Relaxed structures: amorphous Ge40As10Sb5Te45

A learned potential made each cell by melting and quenching, and DFT then relaxed it at 0 K.

A cell of the glass, with its volume free (As9Ge39Sb5Te44), relaxed in r2SCAN+rVV10:
97
Lattice="14.2876 0 0 0 14.2876 0 0 0 14.2876" pbc="T T T"
Te 5.719 5.889 0.009
Te 4.968 2.113 0.089
Ge 11.306 11.258 0.244
Ge 0.551 9.182 0.317
Te 2.485 7.347 0.589
Te 6.364 10.255 0.722
Ge 1.091 2.505 0.956
Te 12.662 7.518 1.102
Te 8.742 3.411 1.533
Ge 4.568 13.527 1.469
Sb 9.512 7.509 1.552
Ge 6.723 7.825 1.585
Ge 6.919 0.191 2.101
Ge 5.592 3.923 2.073
Sb 10.651 0.65 2.315
Te 13.033 3.115 2.289
Te 4.086 10.862 2.399
Ge 12.419 11 2.516
Te 0.677 10.409 2.676
Te 2.548 0.209 2.856
Te 2.771 4.06 2.852
Te 8.874 12.748 3.008
Te 12.997 13.512 3.085
Sb 1.937 6.743 3.204
Ge 13.331 6.404 3.41
As 5.269 7.388 3.534
As 9.036 9.088 3.667
Te 10.654 5.39 4.194
As 6.782 5.778 4.545
Ge 5.149 9.629 4.53
Ge 11.23 9.961 4.452
Te 6.305 1.235 4.635
Ge 2.917 12.482 4.598
Te 10.427 1.656 5.14
Ge 8.853 7.119 5.118
Te 0.335 1.898 5.474
Te 13.113 8.415 5.459
Ge 8.503 13.991 5.529
Te 7.246 10.708 5.668
Ge 4.776 13.718 5.845
Ge 12.513 14.205 5.837
Te 3.113 9.424 6.054
Ge 3.002 3.929 6.286
Te 0.972 5.812 6.305
Te 10.7 11.79 6.294
Ge 5.261 5.293 6.491
Te 1.013 12.555 6.502
Ge 13.455 3.952 6.605
Ge 11.016 4.477 6.724
Ge 11.756 6.893 7.326
As 6.047 12.218 7.379
Te 9.314 7.943 7.563
Te 3.763 1.088 7.694
Ge 1.069 0.619 7.778
Te 6.942 3.81 7.887
Te 5.273 7.489 8.027
Ge 11.87 1.19 8.228
Ge 3.79 11.262 8.343
Ge 11.887 10.996 8.68
Ge 2.558 7.125 8.771
Ge 8.036 13.326 8.753
Te 2.708 4.349 9.019
Te 13.082 3.403 9.203
Te 9.452 1.468 9.323
Te 13.232 7.747 9.366
Te 1.432 10.438 9.666
Ge 4.228 13.537 9.651
Te 13.067 13.473 9.723
Ge 10.134 5.421 9.814
Te 9.524 11.318 10.145
Sb 5.289 3.599 10.167
Ge 5.66 6.27 10.346
Te 5.472 10.251 10.273
As 6.427 14.222 10.493
Ge 10.049 3.271 11.167
Te 8.025 7.052 11.22
Te 11.764 6.726 11.496
Te 3.3 7.07 11.49
Ge 3.184 9.758 11.48
Ge 11.399 12.621 11.613
Te 2.85 0.262 11.678
Ge 13.851 1.802 11.826
As 7.744 3.466 11.979
Ge 0.873 12.318 12.023
Ge 6.412 12.286 12.052
Te 12.908 10.519 12.472
As 11.466 2.026 12.731
Te 0.402 4.215 13.152
Ge 4.199 12.828 13.289
As 8.219 5.39 13.426
As 2.552 10.96 13.504
Te 8.259 13.838 13.658
Te 9.391 9.487 13.82
Ge 7.569 2.045 13.929
Ge 11.137 13.903 13.896
Te 14.039 14.19 13.88
Sb 11.991 4.252 14.185

A cell of the glass, with its volume free (As11Ge40Sb5Te45), relaxed in r2SCAN+rVV10:
101
Lattice="14.4969 0 0 0 14.4969 0 0 0 14.4969" pbc="T T T"
As 11.914 3.099 0.025
As 11.614 10.92 0.042
Te 1.283 2.006 0.125
Ge 9.486 13.969 0.071
Ge 7.143 13.073 0.246
Te 9.435 2.118 0.455
Te 1.669 9.186 0.552
Ge 3.975 10.643 0.72
Ge 9.123 8.229 1.046
Te 5.524 2.003 1.163
As 11.098 12.813 1.528
Sb 0.145 12.217 1.586
Ge 6.798 8.002 2.041
Te 2.874 12.87 1.952
Te 3.053 5.915 2.079
Te 7.215 11.213 2.184
Ge 12.634 3.585 2.345
Te 13.255 6.155 2.304
Te 7.141 5.352 2.436
Te 11.053 8.942 2.655
Te 13.521 0.138 2.812
Sb 0.597 2.508 2.854
Ge 8.369 2.555 2.948
Ge 9.801 11.263 2.974
Ge 5.287 14.469 2.956
Ge 4.502 7.895 3.169
Ge 4.721 4.316 3.446
Ge 10.64 3.266 3.896
Te 7.973 0.07 4.007
As 2.901 9.549 4.233
Te 3.561 1.271 4.547
Te 7.592 8.649 4.792
Ge 12.87 6.128 4.853
Te 10.265 5.667 5.057
Te 0.52 11.883 5.284
Te 4.86 6.374 5.367
As 2.321 7.42 5.409
Ge 6.985 11.165 5.544
Te 10.329 11.638 5.497
Te 13.49 8.546 5.608
Ge 10.234 8.817 5.643
As 11.182 1.71 5.717
As 4.373 10.93 5.707
Te 14.18 4.148 5.868
Ge 13.345 13.986 6.096
Sb 2.84 13.583 6.34
Te 7.396 3.686 6.527
Sb 8.765 1.048 6.63
Te 3.196 4.01 7.178
Te 0.784 1.021 7.426
Te 5.418 0.27 7.747
Sb 12.234 3.141 7.706
Ge 11.027 5.683 7.787
As 2.301 7.997 7.759
Ge 0.024 10.999 7.777
Ge 3.695 10.073 7.899
Ge 7.756 10.381 7.85
Ge 5.319 2.897 8.158
Ge 14.228 8.489 8.205
Te 9.455 8.453 8.263
Te 12.589 12.614 8.483
Ge 8.968 4.476 8.659
Te 8.783 12.504 9.026
Ge 3.338 6.008 9.18
Te 2.135 11.808 9.232
Te 9.491 2.057 9.566
Te 0.787 5.189 9.583
Te 5.751 9.742 9.558
Ge 0.268 14.271 9.833
Ge 4.674 13.934 10.179
Te 7.298 5.52 10.414
Te 11.711 5.328 10.629
Ge 6.691 12.296 10.598
Ge 5.768 3.38 10.671
As 11.989 10.015 10.87
Te 2.646 0.98 11.025
Te 13.439 1.849 11.333
Te 2.763 8.184 11.273
Ge 0.434 7.006 11.468
As 9.834 8.931 11.585
Te 6.665 0.811 11.675
Ge 10.954 2.961 11.759
Ge 1.424 3.597 11.995
Te 10.358 13.934 12.097
Ge 12.072 11.982 12.44
Te 4.131 4.357 12.523
Ge 11.256 7.135 12.463
As 13.339 8.651 12.494
Ge 1.288 10.201 12.527
Te 3.765 11.552 12.634
Te 7.25 11.074 12.995
Te 0.033 12.796 13.157
Ge 2.778 14.024 13.533
Te 0.365 5.537 13.613
Ge 3.259 6.872 13.788
Te 5.959 7.712 13.819
Ge 9.517 9.936 13.788
Ge 5.255 0.12 13.87
Ge 13.288 0.971 13.996
Ge 7.015 5.226 14.038
Te 9.919 5.938 14.491

A cell of the glass, with its volume free (As9Ge39Sb5Te44), relaxed in r2SCAN+rVV10:
97
Lattice="14.2346 0 0 0 14.2346 0 0 0 14.2346" pbc="T T T"
Ge 11.397 1.481 0.109
Te 7.186 9.276 0.347
Te 5.834 12.692 0.271
Ge 0.768 4.198 0.576
Te 3.353 8.154 0.776
Ge 13.535 11.955 1.051
Ge 0.793 1.774 1.511
Sb 7.641 6.722 1.532
Ge 5.064 10.332 1.604
Te 9.378 3.329 1.701
As 3.438 4.575 1.79
Ge 9.059 11.504 1.949
Te 3.18 0.719 1.981
Ge 5.167 2.721 2.153
Te 1.601 11.315 2.179
Ge 0.955 8.625 2.416
Ge 11.512 0.871 2.638
Te 10.212 7.389 2.564
Te 13.649 5.339 2.66
Ge 4.117 6.719 2.855
Te 11.631 12.411 2.944
Ge 11.04 4.959 2.976
Te 7.944 13.833 3.091
As 6.316 7.256 3.816
Ge 6.125 9.733 3.83
Te 13.907 1.116 3.892
As 9.692 1.902 4.06
Te 2.437 7.805 4.537
Te 13.122 9.326 4.534
Te 8.701 10.195 4.547
Ge 14.202 11.846 4.727
Te 2.816 3.559 4.969
Te 6.631 3.898 4.963
As 4.867 14.121 5.19
Sb 14.147 3.699 5.323
Te 10.758 4.071 5.412
Ge 8.054 12.597 5.418
Ge 2.358 11.302 5.68
Ge 4.814 10.575 5.782
Ge 11.708 0.266 6.321
Ge 5.892 1.835 6.416
Ge 5.785 5.968 6.487
Te 2.594 13.889 6.49
As 5.972 12.544 6.708
Ge 3.593 4.768 7.135
Te 13.722 6.38 7.137
Ge 13.487 9.047 7.11
Ge 9.537 13.607 7.114
Te 9.624 7.663 7.341
Te 13.21 12.542 7.351
Te 8.32 1.649 7.45
Ge 2.148 6.758 7.727
As 11.208 9.953 7.799
Te 5.141 9.044 7.907
Te 1.658 10.009 7.979
Te 0.33 2.596 8.158
Ge 7.839 9.7 8.179
Ge 12.101 1.714 8.375
Te 4.407 2.484 8.558
Te 6.651 5.541 9.121
Te 10.83 3.94 9.233
Ge 3.66 12.048 9.438
Te 9.037 12.363 9.397
Ge 13.484 4.871 9.597
Ge 9.257 6.517 9.898
Ge 6.707 2.946 9.957
Ge 11.361 9.553 10.238
Te 2.119 6.061 10.361
Ge 4.784 7.279 10.537
Te 1.744 13.66 10.628
Te 5.724 13.796 10.58
Te 12.25 0.525 10.691
As 12.102 7.232 10.668
Sb 0.385 8.425 10.746
Te 7.744 8.723 10.777
Sb 9.464 0.524 11.116
Te 13.14 11.284 11.147
Te 3.749 10.316 11.7
As 9.605 10.356 11.743
Ge 3.723 0.547 12.041
Ge 10.799 3.189 12.026
Te 2.84 3.026 12.131
Ge 5.434 3.54 12.1
Ge 6.223 11.483 12.065
Te 13.337 4.056 12.565
Ge 1.7 11.884 12.81
Te 9.26 5.343 12.886
Te 5.539 6.071 12.867
Sb 11.659 6.838 13.327
Ge 12.735 10.3 13.541
Te 0.281 8.329 13.586
Te 9.844 13.565 13.673
Ge 3.008 5.651 13.796
As 10.514 9.309 13.826
Te 13.93 0.007 13.987
Te 6.477 2.161 14.042
Ge 3.363 13.415 14.064

A cell of the glass, with its volume free (As11Ge41Sb5Te46), relaxed in r2SCAN+rVV10:
103
Lattice="14.658 0 0 0 14.658 0 0 0 14.658" pbc="T T T"
As 5.462 4.318 0.416
Ge 7.928 4.256 0.555
Te 8.288 8.116 0.683
Te 3.885 8.022 0.85
Te 1.316 11.253 0.907
Ge 6.997 0.717 0.998
As 4.811 2.044 1.105
As 1.805 4.144 1.12
Te 12.376 4.502 1.153
Ge 10.747 8.69 1.251
As 11 11.097 1.783
Ge 2.237 6.419 2.052
Sb 2.354 13.616 2.072
Te 14.593 7.694 2.319
Ge 13.977 1.65 2.418
Ge 2.913 9.757 2.655
Te 5.039 11.432 2.725
Te 11.464 1.681 3.05
Te 8.474 4.31 3.133
Ge 6.78 9.344 3.115
As 13.027 10.682 3.137
As 0.609 3.622 3.219
Te 7.95 0.165 3.327
Te 10.821 7.361 3.543
As 0.241 14.292 3.495
Ge 4.795 2.734 3.576
Ge 13.162 5.72 3.615
Te 8.839 11.077 3.744
Sb 5.921 5.355 3.805
Ge 13.147 12.795 4.382
Ge 2.441 2.52 4.519
Ge 3.65 13.328 4.541
Te 2.822 6.591 4.59
Ge 1.065 8.697 4.749
As 11.254 14.327 4.747
Sb 5.757 0.607 5.039
Ge 12.07 9.247 4.955
Te 6.124 8.644 5.677
Sb 1.567 0.284 5.78
Ge 9.934 10.053 5.879
Te 13.455 2.881 6.217
Te 3.343 11.353 6.339
Te 13.478 7.658 6.411
Ge 6.684 5.343 6.464
Te 13.8 11.715 6.675
Ge 12.273 0.568 6.837
Te 2.591 4.019 6.779
Te 7.12 12.748 6.855
Te 6.938 2.762 7.039
Ge 8.39 8.465 7.049
Te 9.901 12.35 7.223
Ge 11.055 3.903 7.348
As 8.885 6.067 7.425
Te 3.883 0.356 7.775
Ge 5.68 10.449 7.977
Te 10.189 1.449 8.099
Te 1.863 8.111 8.142
Ge 0.505 3.137 8.225
Ge 13.91 13.918 8.23
Ge 4.643 2.807 8.432
Te 5.153 5.884 8.581
Ge 2.36 12.494 8.739
Ge 4.341 8.386 8.894
Te 7.906 9.412 9.43
Ge 6.005 13.919 9.376
Te 14.468 5.31 9.487
Ge 1.259 10.242 9.616
Ge 12.019 4.41 9.698
Te 0.856 1.081 9.842
Ge 8.305 5.967 9.929
Ge 10.187 11.533 9.921
Te 13.333 9.805 10.018
Te 4.575 11.779 10.231
Te 12.149 13.657 10.322
Te 10.852 6.714 10.464
Te 8.553 13.679 10.584
Te 8.432 3.377 10.693
Ge 5.8 3.009 10.829
Ge 4.057 8.059 11.357
As 1.777 2.772 11.717
Te 12.039 2.679 11.764
Ge 13.408 11.82 11.765
Te 5.474 0.712 12.035
Te 1.156 13.071 11.983
Te 1.878 9.323 12.134
Te 3.079 5.79 12.185
Ge 7.147 6.426 12.172
Ge 5.388 4.697 12.571
Te 6.18 8.808 12.671
Te 9.953 10.573 12.846
Ge 14.333 2.946 13.045
Ge 11.39 5.773 13.116
Ge 9 13.012 13.086
Sb 2.866 0.818 13.189
Ge 2.979 11.542 13.328
Ge 8.956 6.071 13.84
Te 12.33 8.19 13.919
Ge 12.112 11.61 14.024
Te 11.141 14.132 14.087
Te 8.791 2.005 14.286
As 14.531 5.017 14.411
Te 14.42 0.813 14.623
Te 6.89 12.918 14.611

A cell of the glass, with its volume free (As9Ge39Sb5Te44), relaxed in r2SCAN+rVV10:
97
Lattice="14.3218 0 0 0 14.3218 0 0 0 14.3218" pbc="T T T"
Ge 10.838 5.413 0.139
Ge 11.752 9.004 0.084
Te 7.337 11.101 0.055
Sb 3.999 10.318 0.38
Ge 0.027 6.768 0.465
Ge 10.036 10.808 0.549
Te 0.458 3.988 0.735
Te 13.542 10.853 0.776
Ge 3.163 3.577 0.952
Ge 3.504 6.029 1.069
Ge 11.404 12.846 1.316
Te 11.822 1.784 1.376
Te 6.522 3.301 1.397
Ge 9.675 3.511 1.368
Te 8.868 0.144 1.502
As 12.039 7.058 1.553
Ge 4.566 14.07 1.576
Te 2.601 12.293 1.831
Ge 6.837 12.925 2.011
Te 5.764 6.677 2.13
Te 1.689 7.26 2.521
Ge 3.45 1.808 2.687
As 4.537 8.994 2.687
Te 9.19 8.521 2.799
Ge 13.698 3.022 3.021
Te 1.114 0.966 3.483
Ge 14.014 11.084 3.495
Ge 6.811 9.549 3.618
Ge 6.919 3.2 3.948
Te 10.403 4.15 3.92
Te 11.557 12.324 4.061
Te 13.172 8.667 4.37
Ge 10.853 9.827 4.389
Te 7.378 11.942 4.415
As 8.134 5.219 4.71
Te 4.378 3.109 4.857
As 7.861 1.139 4.997
Ge 3.095 5.843 5.174
Te 0.603 4.728 5.37
Te 3.994 13.466 5.394
Te 12.728 1.218 5.776
Te 6.366 7.982 5.847
Te 2.416 8.692 5.915
Ge 5.659 0.919 6.216
Te 0.692 12.19 6.29
Ge 0.917 2.152 6.468
Ge 10.086 9.873 6.721
Ge 8.76 2.407 6.915
Ge 11.179 2.93 7.02
As 7.595 4.538 7.049
Te 11.513 5.65 7.123
Ge 7.81 9.403 7.538
Ge 2.473 14.219 7.513
Ge 12.789 13.177 7.642
Te 10.044 12.319 7.689
Te 3.626 5.519 7.842
Ge 4.314 8.196 7.776
Ge 0.796 5.865 7.93
Ge 1.624 10.275 7.866
Te 12.036 8.712 7.973
Sb 7.176 12.084 8.036
Te 4.605 1.67 8.533
Te 3.87 11.575 8.518
Ge 9.317 5.48 8.655
Te 0.363 3.34 9.041
Te 8.581 0.992 9.083
Ge 12.058 2.735 9.309
Te 8.201 7.769 9.522
As 0.392 9.171 9.736
As 13.281 11.195 9.7
Te 12.647 0.299 10.038
Ge 1.249 0.065 10.51
Te 6.271 4.237 10.542
Sb 10.945 10.058 10.465
Ge 6.428 1.452 10.637
Ge 3.623 3.516 10.838
Ge 10.444 4.059 10.824
Te 7.423 11.627 10.759
Sb 4.503 10.835 11.179
Te 2.001 5.562 11.511
Ge 1.807 10.198 11.543
Te 0.13 12.267 11.906
Te 12.404 8.153 11.99
Te 5.552 7.865 12.213
Te 3.474 13.263 12.316
Te 9.354 2.24 12.54
Te 12.507 4.488 12.561
Te 10.799 12.355 12.688
Te 1.077 1.364 12.9
Ge 12.02 1.72 12.917
Te 9.173 6.726 12.872
Ge 3.519 2.393 13.106
Ge 8.368 13.582 13.064
Sb 6.701 5.41 13.157
Ge 3.252 7.119 13.153
As 5.181 0.511 13.553
As 1.741 8.987 13.735

A cell of the glass, with its volume free (As11Ge41Sb5Te46), relaxed in r2SCAN+rVV10:
103
Lattice="14.7405 0 0 0 14.7405 0 0 0 14.7405" pbc="T T T"
Te 7.573 0.323 0.253
Te 9.831 7.797 0.424
Ge 11.286 11.532 0.44
Te 10.478 3.747 0.485
Te 3.622 1.006 0.786
Te 14.222 2.308 0.834
Ge 3.409 7.108 0.798
Ge 0.398 10.385 0.89
Te 6.15 6.889 1.103
Te 0.454 13.026 1.518
Ge 6.987 12.778 1.576
Ge 9.082 1.948 1.685
Te 3.086 4.57 1.972
As 6.37 9.341 2.039
Te 14.299 6.935 2.067
Te 12.737 10.3 2.21
Te 9.446 11.97 2.411
Ge 8.872 9.303 2.496
Te 6.997 3.127 2.74
Te 10.835 0.865 3.243
Sb 0.812 1.367 3.176
Ge 11.959 6.71 3.286
Ge 1.034 5.32 3.435
Te 2.905 8.828 3.788
Te 3.459 12.929 3.938
Sb 8.605 5.06 4.07
Ge 0.892 12.036 4.059
Te 6.906 13.933 4.088
Ge 5.476 8.624 4.213
Te 12.237 4.406 4.617
As 14.711 3.499 4.699
Te 14.006 14.235 4.74
Ge 8.927 0.69 5.006
Te 6.014 6.04 5.013
Te 9.095 8.648 5.089
Ge 1.883 6.869 5.178
Ge 11.823 8.371 5.433
Ge 9.574 11.579 5.765
Te 2.749 1.465 5.915
Ge 8.46 3.083 5.938
Te 12.27 11.031 5.862
Te 6.097 10.238 6.227
Ge 4.095 11.924 6.253
As 14.663 7.696 6.486
Ge 6.495 0.269 6.756
Te 3.399 5.709 6.944
Te 10.488 14.299 6.873
Te 6.042 2.873 7.011
Ge 1.274 3.435 7.058
Ge 0.879 14.577 7.079
Te 1.787 11.284 7.25
Ge 5.659 7.28 7.543
As 14.308 5.593 7.701
Te 13.947 1.847 7.95
As 11.338 8.2 7.947
Ge 4.804 13.656 7.928
Te 10.112 3.447 7.978
As 8.988 7.481 8.197
Ge 1.239 8.916 8.162
As 8.895 10.934 8.311
Ge 8.391 14.605 8.391
Ge 11.48 10.744 8.576
Ge 14.49 12.55 9.192
Te 2.965 0.044 9.436
Sb 12.294 6.151 9.453
Ge 8.646 1.962 9.637
Ge 9.184 5.522 9.741
Te 6.348 5.61 9.74
Ge 1.018 5.856 9.737
As 2.711 7.662 9.675
Te 14.277 9.85 9.931
As 8.564 12.711 9.927
Ge 6.122 12.797 9.853
Ge 8.644 9.136 10.002
Te 2.317 3.628 10.087
Sb 6.11 2.728 10.24
Te 4.952 10.43 10.204
Ge 0.202 2.001 10.502
Te 12.443 13.629 10.616
Ge 1.614 12.983 10.866
Te 10.918 9.362 11.436
As 14.056 6.274 11.518
Te 13.236 3.803 11.645
Ge 6.734 9.04 11.741
Te 10.033 1.68 11.824
Te 6.038 14.522 11.822
Sb 1.617 8.676 11.933
Ge 2.904 11.045 11.867
Te 9.813 6.187 12.354
Ge 6.217 6.462 12.711
Ge 8.666 13.912 12.668
As 1.045 14.585 12.674
Te 3.487 6.324 12.881
Ge 13.599 13.398 12.906
Ge 9.026 3.819 13.084
Te 6.411 3.503 13.152
Te 13.887 10.814 13.26
Te 7.475 11.014 13.541
Ge 9.88 9.992 13.739
Te 3.85 11.561 14.236
Ge 1.909 2.995 14.584
Ge 2.364 13.71 14.589
Te 11.762 14.07 14.671
